Relaxed structures from a DFT study of these cases:
- a Ga dangling bond (backed by two Sb and one O) with added H near the interface of Al2O3 on Ga-terminated GaSb(001)
- a Ga dangling bond (backed by two Sb and one O) near the interface of Al2O3 on Ga-terminated GaSb(001)

They can include metastable forms and reference structures, such as a clean host or a free molecule. Learned potentials proposed many of the starting structures, and made any amorphous part.

A periodic cell (Al62Ga48H3O104Sb40, charge +1), relaxed in r2SCAN:
257
Lattice="12.2634 0 0 0 12.2634 0 -0.6517 0.1208 28.6474" pbc="T T T"
O 9.088 8.473 0.033
Ga 5.94 2.767 0.35
Ga 2.765 6.543 0.32
Ga 0.251 8.495 0.355
Ga 7.238 9.11 0.385
Ga 8.48 6.592 0.477
H 7.167 7.519 1.066
Sb 10.74 1.851 1.388
Sb 4.235 1.351 1.738
Sb 4.57 7.951 1.663
Sb 7.432 4.47 1.812
Sb 1.363 10.558 1.75
Sb 7.974 11.102 1.78
Sb 1.634 4.689 1.873
Sb 10.675 7.344 1.902
Ga 11.951 12.211 3.038
Ga 9.177 3.053 3.22
Ga 5.807 6.142 3.204
Ga 9.149 9.167 3.247
Ga 5.998 12.136 3.191
Ga 2.992 9.174 3.339
Ga 3.037 3.019 3.382
Ga -0.073 5.963 3.478
Sb 1.324 1.447 4.692
Sb 7.538 1.504 4.694
Sb 7.516 7.605 4.733
Sb 10.634 10.695 4.798
Sb 10.589 4.494 4.938
Sb 4.506 4.59 4.894
Sb 1.475 7.618 4.856
Sb 4.5 10.702 4.862
Ga 8.968 12.162 6.232
Ga 6.069 3.007 6.303
Ga 9.048 6.144 6.34
Ga -0.063 9.187 6.311
Ga 2.911 12.237 6.299
Ga -0.055 3 6.361
Ga 2.951 6.089 6.412
Ga 6.025 9.114 6.361
Sb 10.785 1.201 7.703
Sb 4.469 1.528 7.806
Sb 10.643 7.675 7.818
Sb 1.424 4.558 7.935
Sb 7.509 4.58 7.866
Sb 4.478 7.592 7.949
Sb 1.458 10.653 7.886
Sb 7.542 10.69 7.896
H 9.823 2.2 8.809
Ga 2.997 3.022 9.416
Ga -0.132 6.152 9.392
Ga 9.152 9.185 9.373
Ga 5.971 12.264 9.357
Ga 5.965 6.018 9.468
Ga 2.907 9.099 9.461
Ga -0.035 12.12 9.492
Ga 8.78 3.316 9.767
Sb 7.636 7.573 10.796
Sb 4.424 10.737 10.849
Sb 1.435 1.527 10.929
Sb 10.648 4.674 11.01
Sb 10.628 10.677 11.023
Sb 7.395 1.507 11.087
Sb 4.469 4.47 11.074
Sb 1.343 7.608 11.074
Ga 6.073 9.161 12.116
Ga -0.057 3.103 12.461
Ga 9.049 6.155 12.529
Ga 2.948 12.25 12.459
Ga 9.105 12.294 12.478
Ga 2.891 6.002 12.559
Ga -0.164 9.174 12.687
Ga 5.902 2.971 12.822
Sb 4.695 7.589 13.654
Sb 7.439 10.674 13.724
Sb 10.649 1.615 13.96
Sb 7.617 4.63 14.147
Sb 1.45 10.798 14.092
Sb 1.39 4.48 14.208
Sb 10.411 7.691 14.232
Sb 4.265 1.351 14.283
Ga 3.414 9.305 15.095
Ga 5.7 11.667 15.427
Ga 0.055 0.338 15.53
Ga 8.455 9.064 15.51
Ga 9.469 3.35 15.595
Ga 11.832 5.911 15.562
Ga 6.266 6.451 15.573
Ga 2.411 2.522 15.887
O 2.374 7.895 16.018
O 4.816 10.104 16.112
O 6.929 8.177 16.249
O 5.972 2.92 16.32
O 4.434 5.624 16.306
O 10.752 4.585 16.351
O -0.359 9.439 16.369
O 6.976 0.077 16.632
O 1.145 1.364 16.598
Al 0.866 8.345 16.845
O 9.03 10.27 16.914
O 8.758 2.33 16.974
H 3.149 3.23 17.027
Al 3.39 6.812 17.024
Al 7.057 1.802 17.097
Al 5.405 4.333 17.112
O 11.314 12.167 17.081
O 0.316 6.702 17.191
Al 10.787 10.49 17.168
O 6.708 5.538 17.312
Al 5.778 8.982 17.411
O 4.239 8.171 17.839
O 11.259 2.462 17.865
Al 11.469 4.162 17.923
Al 7.851 11.227 17.942
O 6.206 10.522 18.256
Al 0.105 1.007 18.37
O 1.572 8.944 18.378
Al 9.732 1.715 18.479
O 0.918 4.283 18.485
O 9.076 6.937 18.5
O 4.585 3.862 18.644
O 2.719 6.202 18.574
Al 7.462 6.433 18.61
O 8.534 0.353 18.745
O 6.431 1.864 18.753
O 1.12 11.736 18.817
O 4.067 0.487 18.891
Al 0.774 6.067 18.875
O 6.539 7.949 18.888
O 11.121 10.13 18.874
O 11.2 5.445 19.097
Al 3.182 8.736 19.123
Al 4.766 2.125 19.182
Al 0.585 10.157 19.204
O 1.527 1.753 19.401
Al 5.143 11.325 19.473
Al 3.682 5.053 19.571
O 3.567 10.383 19.641
Al 2.47 0.228 19.683
O 8.843 2.707 19.687
O 8.324 10.105 19.656
O 11.003 1.052 19.759
Al 10.164 6.653 19.773
Al 1.159 3.348 19.969
Al 7.615 1.303 20.103
O 7.418 5.425 20.117
Al 9.963 9.906 20.142
Al 7.012 9.018 20.176
O 0.748 6.997 20.34
O 2.595 4.184 20.642
O 10.158 8.252 20.608
O 6.122 0.175 20.652
O 4.751 5.947 20.672
O 5.737 10.054 20.779
O 4.191 2.2 20.857
O 3.266 8.266 20.892
O 0.81 9.739 20.857
Al 8.06 3.891 20.95
O -0.07 3.555 21.2
Al 10.303 1.818 21.255
O 6.893 2.606 21.253
O 2.671 11.8 21.394
O 8.844 0.71 21.452
Al 6.461 6.139 21.539
O 10.366 6.078 21.571
Al 3.387 10.109 21.577
O 7.149 7.898 21.659
Al 1.317 7.991 21.662
O 10.504 10.619 21.727
O 9.562 3.46 21.857
Al 3.835 6.868 21.887
Al 5.524 1.863 21.963
Al 10.935 4.5 21.987
Al 3.052 3.126 22.058
Al 6.18 11.292 22.069
O 1.774 1.865 22.219
Al 10.517 7.698 22.223
Al -0.081 10.2 22.3
O 7.316 4.892 22.474
Al 9.202 11.627 22.468
O 7.775 10.529 22.569
O 11.369 1.585 22.712
O 2.293 6.647 22.692
O -0.218 8.403 22.712
Al 1.991 0.278 22.831
O 2.195 9.347 22.827
O 4.659 10.631 22.867
O 5.184 6.566 22.994
O 6.151 0.633 23.112
Al 0.448 2.858 23.065
Al 7.688 8.813 23.134
O 4.506 2.857 23.168
O 1.97 3.963 23.28
O 0.516 11.579 23.291
O 9.284 8.011 23.469
O 11.612 4.291 23.577
Al 7.818 4.414 24.049
O 9.874 12.134 23.976
O 3.293 0.48 24.078
Al 2.081 5.508 24.096
Al 11.599 0.482 24.166
Al 4.238 11.268 24.435
Al 1.942 9.122 24.536
Al 6.948 1.282 24.578
Al 4 2.049 24.636
O 8.073 2.717 24.599
O 9.184 5.328 24.633
Al 5.089 5.893 24.61
O 6.91 9.024 24.687
O 0.519 1.808 24.755
Al 9.494 7.009 24.968
O 6.455 4.903 25.138
O 3.578 5.139 25.058
Al 11.353 4.973 25.186
O 2.986 10.338 25.202
O 7.632 12.102 25.204
O 0.819 5.603 25.311
O 2.325 7.582 25.309
O 0.397 9.128 25.416
O 5.46 1.628 25.536
O 11.086 6.785 25.583
Al 9.415 12.005 25.737
O 5.147 7.226 25.757
Al 7.01 10.478 25.826
O 5.358 11.304 25.808
O 11.296 11.822 25.822
O 3.006 2.648 25.908
Al 0.525 7.298 26.035
Al 9.194 2.955 26.108
O 10.757 3.693 26.223
O 8.62 7.83 26.182
Al 1.294 2.327 26.265
Al 6.772 7.805 26.295
Al -0.138 10.444 26.503
O 8.756 10.524 26.49
Al 3.592 7.492 26.575
O 9.208 1.272 26.703
Al 3.183 4.366 26.736
Al 5.17 0.483 26.919
Al 6.565 4.644 26.947
Al 3.02 10.49 26.978
O 1.414 3.853 27.25
O 6.425 9.307 27.165
O 7.897 3.485 27.25
Al 9.291 9.083 27.274
O 1.338 10.953 27.316
O 4.935 3.989 27.436
O 6.969 6.313 27.434
O 3.116 6.038 27.499
O 3.484 8.935 27.491
O 11.006 9.456 27.517
O 3.624 12.099 27.538
O 0.841 1.47 27.792
O 0.691 7.463 27.879
O 6.236 1.292 28.11
Ga 8.106 1.681 28.24
Ga 0.27 3.136 28.642
Ga 1.856 12.377 28.629

A periodic cell (Al62Ga48H3O104Sb40, net moment 1 μB), relaxed in r2SCAN:
257
Lattice="12.2634 0 0 0 12.2634 0 -0.6517 0.1208 28.6474" pbc="T T T"
Ga 0.947 2.997 0.03
O 9.108 8.466 0.031
Ga 2.753 6.523 0.333
Ga 5.937 2.769 0.359
Ga 0.256 8.494 0.363
Ga 7.273 9.11 0.374
Ga 8.479 6.582 0.478
H 7.14 7.526 1.011
Sb 10.755 1.847 1.387
Sb 4.545 7.901 1.717
Sb 4.218 1.372 1.755
Sb 7.425 4.477 1.816
Sb 1.372 10.555 1.756
Sb 7.958 11.103 1.778
Sb 1.658 4.672 1.913
Sb 10.677 7.346 1.909
Ga 11.963 12.206 3.061
Ga 9.195 3.074 3.21
Ga 5.978 12.134 3.19
Ga 5.787 6.087 3.278
Ga 9.162 9.194 3.27
Ga 2.987 9.174 3.368
Ga 3.07 3.029 3.475
Ga -0.072 5.952 3.494
Sb 7.595 1.463 4.625
Sb 1.286 1.472 4.715
Sb 7.503 7.628 4.716
Sb 10.661 10.69 4.825
Sb 1.485 7.593 4.873
Sb 4.489 10.713 4.881
Sb 4.607 4.499 5.018
Sb 10.59 4.492 4.953
Ga 9.034 6.166 6.318
Ga -0.054 9.16 6.331
Ga 2.856 12.236 6.296
Ga 9.061 12.229 6.282
Ga -0.138 2.943 6.446
Ga 2.99 6.039 6.41
Ga 6.028 9.126 6.379
Ga 6.624 2.463 6.855
Sb 4.355 1.54 7.816
H 7.5 1.498 7.8
Sb 10.617 7.686 7.827
Sb 10.516 1.478 7.946
Sb 1.376 4.586 7.921
Sb 7.543 4.663 7.907
Sb 4.438 7.625 7.949
Sb 1.383 10.706 7.903
Sb 7.527 10.741 7.869
Ga 2.929 3.06 9.427
Ga -0.167 6.154 9.416
Ga 9.119 9.22 9.359
Ga -0.151 12.236 9.44
Ga 5.928 12.296 9.356
Ga 9.035 3.118 9.477
Ga 5.942 6.056 9.47
Ga 2.863 9.147 9.46
Sb 7.632 7.587 10.795
Sb 1.407 1.524 10.934
Sb 4.419 10.731 10.857
Sb 7.439 1.57 10.986
Sb 10.625 4.623 10.979
Sb 10.62 10.699 11.006
Sb 4.461 4.477 11.06
Sb 1.33 7.619 11.066
Ga 6.07 9.162 12.126
Ga 9.074 0.057 12.429
Ga 2.939 12.246 12.447
Ga -0.056 3.126 12.46
Ga 2.884 6.006 12.549
Ga 9.058 6.126 12.491
Ga -0.179 9.186 12.67
Ga 5.939 2.959 12.759
Sb 4.684 7.593 13.659
Sb 7.438 10.694 13.715
Sb 10.636 1.621 13.94
Sb 7.612 4.635 14.13
Sb 1.435 10.807 14.086
Sb 1.395 4.486 14.218
Sb 10.399 7.685 14.205
Sb 4.27 1.362 14.251
Ga 3.404 9.318 15.091
Ga 5.693 11.677 15.409
Ga 0.038 0.35 15.518
Ga 8.455 9.074 15.492
Ga 9.463 3.352 15.58
Ga 11.826 5.918 15.551
Ga 6.268 6.459 15.558
Ga 2.418 2.514 15.876
O 2.365 7.901 16.019
O 4.812 10.114 16.112
O 6.932 8.186 16.246
O 5.968 2.924 16.325
O 10.745 4.593 16.348
O 4.415 5.617 16.307
O -0.361 9.451 16.38
O 6.968 0.084 16.63
O 1.138 1.365 16.595
Al 0.859 8.349 16.844
O 9.027 10.277 16.913
O 8.757 2.333 16.972
H 3.158 3.183 17.041
Al 3.384 6.816 17.017
Al 7.055 1.809 17.093
Al 5.397 4.34 17.104
O 11.304 12.179 17.085
O 0.306 6.709 17.196
Al 10.781 10.502 17.17
O 6.697 5.548 17.306
Al 5.773 8.99 17.398
O 4.238 8.173 17.833
O 11.261 2.472 17.871
Al 11.469 4.172 17.913
Al 7.844 11.24 17.922
O 6.208 10.522 18.259
Al 0.108 1.012 18.356
O 1.567 8.942 18.383
Al 9.732 1.717 18.471
O 0.921 4.293 18.48
O 9.07 6.937 18.503
O 4.587 3.869 18.645
O 2.718 6.216 18.578
Al 7.454 6.436 18.605
O 8.534 0.351 18.744
O 6.429 1.861 18.752
O 1.12 11.739 18.817
O 4.066 0.487 18.891
Al 0.773 6.075 18.874
O 6.532 7.95 18.887
O 11.118 10.141 18.877
O 11.199 5.444 19.1
Al 3.18 8.73 19.119
Al 4.762 2.129 19.171
Al 0.583 10.159 19.202
O 1.529 1.757 19.398
Al 5.14 11.325 19.47
Al 3.681 5.06 19.567
O 3.567 10.377 19.637
Al 2.469 0.231 19.681
O 8.839 2.706 19.682
O 8.321 10.103 19.67
O 11.003 1.054 19.756
Al 10.161 6.652 19.77
Al 1.159 3.353 19.959
Al 7.616 1.301 20.098
O 7.413 5.423 20.112
Al 9.961 9.907 20.142
Al 7.006 9.02 20.172
O 0.75 6.994 20.348
O 2.596 4.184 20.638
O 10.169 8.252 20.602
O 6.119 0.174 20.655
O 4.749 5.947 20.675
O 4.193 2.201 20.85
O 5.729 10.053 20.784
Al 8.059 3.888 20.945
O 3.266 8.265 20.893
O 0.812 9.742 20.858
O -0.064 3.555 21.196
Al 10.305 1.816 21.25
O 6.895 2.602 21.253
O 2.681 11.799 21.392
O 8.846 0.709 21.451
Al 6.46 6.138 21.535
O 10.363 6.078 21.569
Al 3.399 10.107 21.575
O 7.147 7.896 21.656
Al 1.321 7.995 21.663
O 10.504 10.617 21.729
O 9.566 3.46 21.849
Al 3.835 6.868 21.891
Al 5.524 1.855 21.955
Al 10.938 4.501 21.978
Al 3.054 3.123 22.051
Al 6.18 11.291 22.071
O 1.778 1.86 22.22
Al 10.523 7.699 22.218
Al -0.081 10.201 22.3
O 7.313 4.888 22.469
Al 9.203 11.627 22.468
O 7.776 10.53 22.57
O 11.372 1.587 22.71
O 2.295 6.649 22.7
O -0.214 8.404 22.711
Al 1.997 0.272 22.83
O 2.202 9.348 22.831
O 4.663 10.628 22.874
O 5.184 6.566 22.997
O 6.151 0.63 23.111
Al 0.451 2.857 23.061
Al 7.69 8.812 23.128
O 4.504 2.846 23.164
O 1.974 3.962 23.274
O 0.519 11.579 23.289
O 9.289 8.017 23.461
O 11.618 4.296 23.567
Al 7.814 4.414 24.046
O 9.881 12.134 23.974
O 3.294 0.471 24.083
Al 2.083 5.501 24.097
Al 11.604 0.484 24.166
Al 4.243 11.262 24.444
Al 1.95 9.117 24.541
Al 6.948 1.278 24.577
Al 4 2.044 24.637
O 8.069 2.715 24.594
O 9.178 5.336 24.616
Al 5.087 5.894 24.616
O 6.913 9.018 24.681
O 0.52 1.812 24.757
Al 9.498 7.01 24.958
O 6.451 4.899 25.135
O 3.578 5.136 25.061
Al 11.357 4.971 25.179
O 2.999 10.324 25.215
O 7.638 12.096 25.194
O 0.824 5.597 25.313
O 2.33 7.583 25.326
O 0.401 9.126 25.412
O 5.459 1.623 25.535
O 11.091 6.783 25.569
Al 9.42 12.004 25.734
O 5.148 7.226 25.763
Al 7.018 10.473 25.822
O 5.368 11.303 25.81
O 11.303 11.819 25.819
O 3.002 2.648 25.904
Al 0.53 7.294 26.039
Al 9.19 2.948 26.107
O 10.747 3.692 26.199
O 8.629 7.831 26.175
Al 1.293 2.325 26.273
Al 6.78 7.799 26.292
Al -0.129 10.443 26.504
O 8.765 10.52 26.483
Al 3.597 7.491 26.595
O 9.206 1.266 26.699
Al 3.184 4.363 26.742
Al 5.176 0.481 26.926
Al 6.566 4.638 26.947
Al 3.027 10.483 26.992
O 7.897 3.481 27.246
O 6.441 9.303 27.157
O 1.418 3.847 27.262
Al 9.303 9.08 27.269
O 1.346 10.947 27.315
O 4.935 3.986 27.432
O 6.982 6.307 27.421
O 3.117 6.034 27.508
O 3.503 8.933 27.516
O 11.016 9.454 27.515
O 3.632 12.093 27.543
O 0.853 1.46 27.795
O 0.691 7.454 27.879
O 6.237 1.296 28.111
Ga 8.111 1.674 28.253
Ga 1.87 12.374 28.644

A periodic cell (Al62Ga48H3O104Sb40, charge -1), relaxed in r2SCAN:
257
Lattice="12.2634 0 0 0 12.2634 0 -0.6517 0.1208 28.6474" pbc="T T T"
Ga 2.519 0.004 0.012
Ga 0.951 3.011 0.04
O 9.073 8.466 0.025
Ga 2.757 6.544 0.332
Ga 5.938 2.769 0.366
Ga 0.248 8.497 0.365
Ga 7.217 9.097 0.395
Ga 8.477 6.582 0.5
H 7.16 7.509 1.067
Sb 10.761 1.861 1.396
Sb 4.567 7.94 1.676
Sb 4.216 1.391 1.769
Sb 7.405 4.48 1.829
Sb 1.368 10.563 1.754
Sb 7.957 11.104 1.762
Sb 1.662 4.696 1.903
Sb 10.671 7.355 1.916
Ga 11.977 12.222 3.074
Ga 9.184 3.08 3.216
Ga 5.993 12.146 3.186
Ga 5.691 6.089 3.272
Ga 3.001 9.181 3.35
Ga 9.156 9.201 3.272
Ga 3.104 3.1 3.483
Ga -0.069 5.968 3.487
Sb 7.621 1.445 4.647
Sb 1.324 1.491 4.704
Sb 7.495 7.606 4.695
Sb 10.675 10.687 4.825
Sb 10.607 4.49 4.949
Sb 1.502 7.605 4.858
Sb 4.509 10.709 4.873
Sb 4.701 4.451 5.069
Ga 3.023 6.022 6.321
Ga 9.041 6.163 6.303
Ga -0.033 9.164 6.315
Ga 2.883 12.241 6.287
Ga 9.082 12.212 6.285
Ga -0.115 2.938 6.439
Ga 6.047 9.108 6.37
Ga 6.658 2.445 6.868
Sb 4.394 1.517 7.828
H 7.531 1.481 7.827
Sb 10.645 7.671 7.813
Sb 10.55 1.463 7.943
Sb 1.417 4.588 7.893
Sb 7.585 4.642 7.917
Sb 4.448 7.595 7.922
Sb 1.414 10.697 7.894
Sb 7.551 10.713 7.87
Ga 9.144 9.198 9.348
Ga 5.96 12.272 9.349
Ga 2.951 3.053 9.403
Ga 5.961 6.043 9.446
Ga -0.136 6.135 9.392
Ga 2.895 9.127 9.438
Ga -0.122 12.224 9.428
Ga 9.072 3.1 9.473
Sb 7.651 7.567 10.787
Sb 1.434 1.516 10.924
Sb 4.444 10.709 10.852
Sb 7.467 1.555 10.983
Sb 4.481 4.466 11.05
Sb 10.66 4.611 10.975
Sb 10.643 10.686 10.997
Sb 1.353 7.607 11.054
Ga 6.091 9.142 12.12
Ga 2.96 12.232 12.429
Ga 9.095 12.307 12.418
Ga -0.027 3.115 12.456
Ga 2.903 5.991 12.536
Ga 9.082 6.111 12.478
Ga 5.957 2.949 12.743
Ga -0.158 9.174 12.653
Sb 4.696 7.583 13.659
Sb 7.454 10.684 13.709
Sb 10.652 1.614 13.935
Sb 7.626 4.628 14.123
Sb 1.449 10.802 14.076
Sb 4.282 1.352 14.239
Sb 1.418 4.475 14.222
Sb 10.414 7.679 14.197
Ga 3.414 9.314 15.081
Ga 5.705 11.671 15.394
Ga 0.049 0.344 15.512
Ga 11.84 5.911 15.539
Ga 6.284 6.456 15.55
Ga 8.467 9.068 15.486
Ga 9.473 3.344 15.57
Ga 2.432 2.499 15.873
O 2.372 7.901 16.018
O 4.823 10.108 16.107
O 5.972 2.924 16.326
O 10.753 4.59 16.341
O 4.409 5.607 16.311
O 6.945 8.182 16.25
O -0.355 9.454 16.388
O 6.973 0.082 16.626
O 1.143 1.358 16.597
Al 0.865 8.347 16.84
O 9.031 10.276 16.914
O 8.763 2.329 16.969
Al 3.389 6.815 17.014
Al 7.06 1.807 17.089
H 3.178 3.138 17.054
Al 5.399 4.34 17.102
O 11.307 12.181 17.083
O 0.313 6.708 17.194
Al 10.784 10.504 17.169
O 6.698 5.549 17.306
Al 5.778 8.989 17.391
O 4.244 8.172 17.832
O 11.265 2.474 17.872
Al 11.475 4.173 17.906
Al 7.845 11.241 17.914
Al 0.113 1.012 18.345
O 6.211 10.521 18.258
O 1.572 8.941 18.381
Al 9.736 1.716 18.468
O 0.926 4.294 18.477
O 9.071 6.934 18.506
O 4.595 3.87 18.649
O 2.722 6.22 18.58
Al 7.454 6.436 18.605
O 8.537 0.349 18.742
O 6.43 1.856 18.747
O 1.123 11.738 18.814
O 4.067 0.485 18.891
Al 0.777 6.077 18.869
O 6.534 7.949 18.889
O 11.119 10.145 18.878
O 11.203 5.444 19.096
Al 3.184 8.728 19.117
Al 4.764 2.128 19.169
Al 0.585 10.158 19.197
O 1.531 1.757 19.395
Al 5.143 11.322 19.468
Al 3.683 5.06 19.565
O 3.568 10.377 19.637
Al 2.47 0.232 19.679
O 8.838 2.705 19.678
O 8.323 10.101 19.672
O 11.005 1.054 19.753
Al 10.167 6.653 19.768
Al 1.159 3.353 19.956
Al 7.616 1.299 20.094
O 7.412 5.422 20.113
Al 9.962 9.908 20.142
Al 7.008 9.019 20.173
O 0.746 6.995 20.343
O 6.122 0.171 20.65
O 2.596 4.185 20.634
O 10.173 8.253 20.6
O 4.749 5.947 20.675
O 4.191 2.201 20.849
O 5.73 10.052 20.782
Al 8.057 3.887 20.943
O 3.267 8.265 20.892
O 0.809 9.742 20.853
Al 10.306 1.816 21.247
O 6.892 2.602 21.247
O -0.066 3.557 21.191
O 8.846 0.71 21.447
O 2.672 11.801 21.389
Al 6.46 6.137 21.538
O 10.362 6.079 21.567
Al 3.391 10.109 21.573
O 7.146 7.896 21.659
Al 1.319 7.993 21.66
O 10.503 10.618 21.73
O 9.565 3.459 21.843
Al 3.835 6.868 21.889
Al 5.522 1.862 21.956
Al 10.936 4.501 21.974
Al 3.05 3.128 22.051
Al 6.177 11.293 22.069
O 1.774 1.866 22.217
Al 10.519 7.7 22.218
Al -0.08 10.201 22.298
O 7.31 4.884 22.47
Al 9.2 11.629 22.466
O 7.773 10.533 22.565
O 11.371 1.589 22.708
O 2.292 6.647 22.69
O -0.217 8.403 22.708
Al 1.992 0.278 22.828
O 2.193 9.348 22.825
O 4.656 10.634 22.867
O 5.182 6.563 22.997
O 6.148 0.634 23.107
Al 0.449 2.861 23.065
Al 7.684 8.817 23.132
O 4.503 2.856 23.161
O 1.97 3.969 23.272
O 0.515 11.583 23.285
O 9.286 8.025 23.459
O 11.613 4.297 23.562
O 9.874 12.141 23.97
O 3.294 0.483 24.071
Al 7.811 4.416 24.051
Al 2.079 5.511 24.1
Al 11.598 0.486 24.168
Al 4.237 11.271 24.438
Al 1.941 9.123 24.538
Al 6.944 1.279 24.578
Al 3.997 2.052 24.635
O 8.065 2.715 24.592
O 9.178 5.346 24.601
Al 5.087 5.893 24.618
O 6.903 9.025 24.678
O 0.517 1.814 24.757
Al 9.488 7.019 24.958
O 6.451 4.903 25.14
O 3.576 5.137 25.056
Al 11.341 4.975 25.172
O 2.978 10.347 25.197
O 7.63 12.093 25.187
O 0.81 5.602 25.306
O 2.322 7.579 25.3
O 0.393 9.129 25.41
O 5.455 1.626 25.53
O 11.081 6.789 25.566
Al 9.409 12.002 25.733
O 5.142 7.229 25.757
Al 7.004 10.472 25.827
O 5.358 11.309 25.804
O 11.292 11.818 25.813
O 2.998 2.651 25.899
Al 0.519 7.298 26.038
Al 9.178 2.941 26.117
O 10.732 3.692 26.186
O 8.615 7.834 26.173
Al 1.289 2.329 26.277
Al 6.769 7.797 26.311
Al -0.142 10.444 26.508
O 8.753 10.519 26.481
Al 3.585 7.494 26.579
O 9.196 1.259 26.701
Al 3.18 4.367 26.745
Al 5.168 0.486 26.926
Al 6.561 4.641 26.961
Al 3.006 10.501 26.978
O 7.89 3.483 27.245
O 6.418 9.306 27.161
O 1.416 3.854 27.254
Al 9.284 9.081 27.28
O 1.33 10.963 27.308
O 4.927 3.988 27.431
O 6.966 6.311 27.433
O 3.107 6.042 27.495
O 3.477 8.945 27.474
O 11 9.455 27.512
O 3.621 12.104 27.531
O 0.85 1.47 27.799
O 0.685 7.466 27.869
O 6.235 1.294 28.103
Ga 8.11 1.658 28.274
